Relaxed structures from a DFT study of one Ne atom on free-standing monolayer h-BN with a divacancy

They can include metastable forms, forms that only their symmetry keeps from distorting, and reference structures, such as a clean host or a free molecule. Many lattices were held, and may come from another functional. Learned potentials proposed many of the starting structures, and made any amorphous part.

A sheet (35 B, 35 N and 1 Ne atoms), relaxed in r2SCAN+rVV10:
71
Lattice="14.9898 0 0 -7.4949 12.9816 0 0 0 14" pbc="T T F"
B 1.812 0.072 5.464
B 4.379 0.316 5.466
B 6.87 0.355 5.478
B 9.358 0.391 5.486
B 11.845 0.473 5.488
N -0.88 1.566 5.486
N 1.755 1.557 5.471
N 4.318 1.753 5.472
N 6.819 1.803 5.479
N 9.294 1.833 5.488
N 11.732 1.877 5.494
B 0.478 2.235 5.479
B 3.022 2.391 5.472
B 5.561 2.51 5.476
B 8.051 2.547 5.483
B 13.004 2.48 5.49
B 10.512 2.581 5.491
N 0.544 3.773 5.482
N -1.918 3.926 5.489
N 3.057 3.866 5.475
N 5.569 3.961 5.475
N 8.061 3.996 5.481
N 10.551 4.01 5.488
B -0.649 4.596 5.485
B 1.806 4.568 5.479
B 4.312 4.658 5.475
B 6.816 4.715 5.477
B 9.311 4.729 5.482
B 11.832 4.675 5.487
N -3.125 6.114 5.483
N -0.611 6.059 5.484
N 1.868 6.058 5.481
N 4.362 6.132 5.475
N 6.845 6.172 5.474
N 9.339 6.168 5.478
B -1.851 6.802 5.482
B 0.638 6.801 5.482
B 3.121 6.848 5.479
B 10.619 6.848 5.478
B 5.614 6.912 5.475
B 8.098 6.904 5.475
N -1.825 8.248 5.478
N -4.341 8.285 5.472
N 0.672 8.262 5.482
N 3.179 8.329 5.48
N 5.672 8.395 5.475
N 8.132 8.359 5.471
B -3.069 8.97 5.472
B -0.575 8.982 5.48
B 1.92 9.022 5.482
B 9.407 9.025 5.469
B 4.438 9.127 5.478
B 6.931 9.163 5.473
N -3.042 10.407 5.467
N -0.564 10.432 5.478
N -5.54 10.458 5.463
N 1.938 10.475 5.483
N 4.496 10.618 5.481
N 7.021 10.677 5.473
B -4.271 11.116 5.461
B -1.811 11.148 5.472
B 0.675 11.177 5.481
B 3.187 11.239 5.484
B 5.795 11.444 5.479
B 8.336 11.37 5.467
N -4.335 12.544 5.457
N -1.854 12.593 5.471
N 0.634 12.624 5.483
N 3.132 12.673 5.487
N 5.695 12.954 5.483
Ne 2.19 0.321 8.543

A sheet (35 B, 35 N and 1 Ne atoms), relaxed in r2SCAN+rVV10:
71
Lattice="14.9898 0 0 -7.4949 12.9816 0 0 0 14" pbc="T T F"
B 1.806 0.08 5.486
B 4.371 0.324 5.491
B 6.863 0.363 5.504
B 9.352 0.399 5.512
B 11.839 0.481 5.508
N -0.886 1.575 5.497
N 1.748 1.565 5.489
N 4.312 1.761 5.494
N 6.812 1.811 5.507
N 9.287 1.841 5.518
N 11.725 1.885 5.518
B 0.472 2.243 5.492
B 3.015 2.4 5.49
B 5.555 2.519 5.499
B 12.998 2.489 5.508
B 8.045 2.556 5.512
B 10.506 2.589 5.519
N 0.537 3.781 5.493
N -1.925 3.934 5.506
N 3.051 3.874 5.489
N 5.562 3.969 5.497
N 8.054 4.004 5.51
N 10.545 4.018 5.516
B -0.655 4.604 5.498
B 1.799 4.576 5.49
B 4.306 4.666 5.491
B 6.81 4.723 5.502
B 9.304 4.737 5.511
B 11.825 4.684 5.51
N -3.131 6.123 5.505
N -0.618 6.068 5.497
N 1.861 6.066 5.49
N 4.355 6.14 5.489
N 6.839 6.18 5.497
N 9.333 6.177 5.505
B -1.858 6.811 5.5
B 0.631 6.81 5.493
B 3.115 6.856 5.489
B 5.607 6.92 5.491
B 8.091 6.912 5.499
B 10.612 6.857 5.503
N -4.348 8.293 5.496
N -1.832 8.257 5.497
N 0.666 8.27 5.494
N 3.172 8.337 5.49
N 5.666 8.403 5.489
N 8.126 8.367 5.493
B -3.076 8.978 5.494
B -0.582 8.99 5.496
B 1.913 9.03 5.494
B 9.401 9.034 5.491
B 4.432 9.135 5.49
B 6.924 9.171 5.49
N -3.049 10.415 5.488
N -0.571 10.44 5.498
N -5.547 10.466 5.484
N 1.932 10.483 5.499
N 4.489 10.626 5.493
N 7.014 10.685 5.489
B -4.278 11.125 5.483
B -1.818 11.156 5.494
B 0.668 11.185 5.501
B 3.18 11.247 5.5
B 8.329 11.378 5.486
B 5.788 11.452 5.492
N -4.342 12.552 5.482
N -1.861 12.601 5.497
N 0.627 12.632 5.507
N 3.126 12.681 5.508
N 5.688 12.962 5.497
Ne -4.33 11.31 8.518

A sheet (35 B, 35 N and 1 Ne atoms), relaxed in r2SCAN+rVV10:
71
Lattice="14.9898 0 0 -7.4949 12.9816 0 0 0 14" pbc="T T F"
Ne 0.041 0.187 5.612
B 1.825 0.068 8.38
B 4.392 0.313 8.375
B 6.884 0.352 8.375
B 9.372 0.388 8.376
B 11.859 0.47 8.377
N -0.867 1.562 8.383
N 1.769 1.554 8.376
N 4.332 1.75 8.375
N 6.833 1.8 8.376
N 9.308 1.83 8.38
N 11.746 1.874 8.384
B 0.492 2.232 8.379
B 3.035 2.389 8.375
B 5.575 2.508 8.376
B 8.065 2.545 8.38
B 13.018 2.478 8.385
B 10.526 2.578 8.384
N 0.557 3.77 8.379
N -1.904 3.923 8.387
N 3.071 3.863 8.375
N 5.583 3.959 8.377
N 8.075 3.994 8.383
N 10.565 4.007 8.388
B -0.635 4.593 8.383
B 1.82 4.565 8.376
B 4.326 4.655 8.376
B 6.83 4.712 8.381
B 9.325 4.726 8.387
B 11.846 4.673 8.388
N -3.111 6.112 8.388
N -0.597 6.056 8.382
N 1.881 6.055 8.375
N 4.376 6.129 8.376
N 6.859 6.169 8.382
N 9.353 6.166 8.388
B -1.837 6.8 8.384
B 0.652 6.799 8.378
B 3.135 6.846 8.375
B 10.633 6.846 8.388
B 5.628 6.909 8.379
B 8.112 6.901 8.385
N -1.811 8.246 8.382
N -4.327 8.282 8.387
N 0.687 8.259 8.377
N 3.193 8.327 8.376
N 5.686 8.393 8.378
N 8.146 8.357 8.384
B -3.055 8.967 8.384
B -0.561 8.979 8.378
B 1.934 9.02 8.376
B 9.421 9.023 8.386
B 4.453 9.125 8.376
B 6.945 9.161 8.381
N -3.028 10.404 8.38
N -0.55 10.429 8.376
N -5.526 10.455 8.385
N 1.953 10.472 8.375
N 4.51 10.616 8.375
N 7.035 10.675 8.38
B -4.258 11.114 8.381
B -1.797 11.146 8.377
B 0.689 11.175 8.374
B 3.201 11.237 8.374
B 5.81 11.442 8.376
B 8.35 11.368 8.384
N -4.322 12.541 8.378
N -1.841 12.59 8.374
N 0.648 12.621 8.374
N 3.147 12.671 8.374
N 5.71 12.954 8.374

A sheet (35 B, 35 N and 1 Ne atoms), relaxed in r2SCAN+rVV10:
71
Lattice="14.9898 0 0 -7.4949 12.9816 0 0 0 14" pbc="T T F"
Ne 2.088 0.197 5.465
B 1.814 0.075 8.526
B 4.38 0.319 8.524
B 6.871 0.358 8.504
B 9.36 0.394 8.485
B 11.847 0.477 8.482
N -0.879 1.569 8.494
N 1.757 1.56 8.518
N 4.32 1.756 8.517
N 6.82 1.806 8.501
N 9.296 1.836 8.478
N 11.733 1.88 8.468
B 0.48 2.238 8.505
B 3.023 2.395 8.516
B 5.563 2.514 8.509
B 13.006 2.484 8.48
B 8.053 2.551 8.489
B 10.514 2.584 8.472
N 0.545 3.776 8.5
N -1.916 3.929 8.482
N 3.059 3.869 8.512
N 5.571 3.965 8.508
N 8.063 4 8.491
N 10.553 4.013 8.476
B -0.647 4.6 8.493
B 1.808 4.571 8.506
B 4.314 4.662 8.511
B 6.818 4.718 8.502
B 9.312 4.732 8.487
B 11.834 4.679 8.482
N -3.123 6.118 8.491
N -0.609 6.063 8.496
N 1.869 6.061 8.504
N 4.363 6.135 8.511
N 6.847 6.175 8.506
N 9.341 6.172 8.496
B -1.849 6.806 8.497
B 0.64 6.805 8.5
B 3.123 6.852 8.507
B 5.615 6.915 8.51
B 8.1 6.907 8.505
B 10.621 6.852 8.499
N -4.34 8.288 8.511
N -1.823 8.252 8.504
N 0.674 8.265 8.501
N 3.18 8.333 8.504
N 5.674 8.398 8.51
N 8.134 8.362 8.512
B -3.067 8.973 8.513
B -0.573 8.985 8.504
B 1.922 9.026 8.501
B 9.409 9.029 8.516
B 4.44 9.131 8.506
B 6.933 9.166 8.512
N -3.041 10.41 8.523
N -0.563 10.435 8.507
N -5.538 10.461 8.526
N 1.94 10.478 8.498
N 4.497 10.622 8.501
N 7.023 10.681 8.513
B -4.27 11.12 8.53
B -1.81 11.152 8.516
B 0.677 11.181 8.5
B 3.188 11.243 8.495
B 5.797 11.448 8.504
B 8.337 11.374 8.521
N -4.334 12.547 8.535
N -1.853 12.596 8.517
N 0.635 12.628 8.496
N 3.134 12.677 8.486
N 5.697 12.958 8.496
